Relaxed structures: Fm-3m ThN(100) on P4/nmm SnO(001)

1 cell of ThN(100) on 1 of SnO(001), with [01-1] along [100]; the film is strained by +4.1% and +4.1% in the plane and −2.4% along its normal. The learned potential PET-MAD placed the film on the substrate, for up to three pairs of terminations. DFT then relaxed up to 6 Å on each side of the interface, with the rest of the substrate held and the rest of the film rigid, and the same atoms of each slab alone.

The strained slab of Fm-3m ThN(100) alone (5 N and 5 Th atoms), relaxed in r2SCAN+rVV10:
10
Lattice="3.7972 0 0 0 3.7972 0 0 0 23.04" pbc="T T F"
N 0.124 1.892 6.534
Th 1.973 3.791 6.566
N 1.964 3.791 8.914
Th 0.072 1.893 9.036
N 0.065 1.893 11.522
Th 1.963 3.791 11.522
Th 0.068 1.891 13.969
N 1.964 3.79 14.113
N 0.07 1.893 16.356
Th 1.965 3.787 16.418
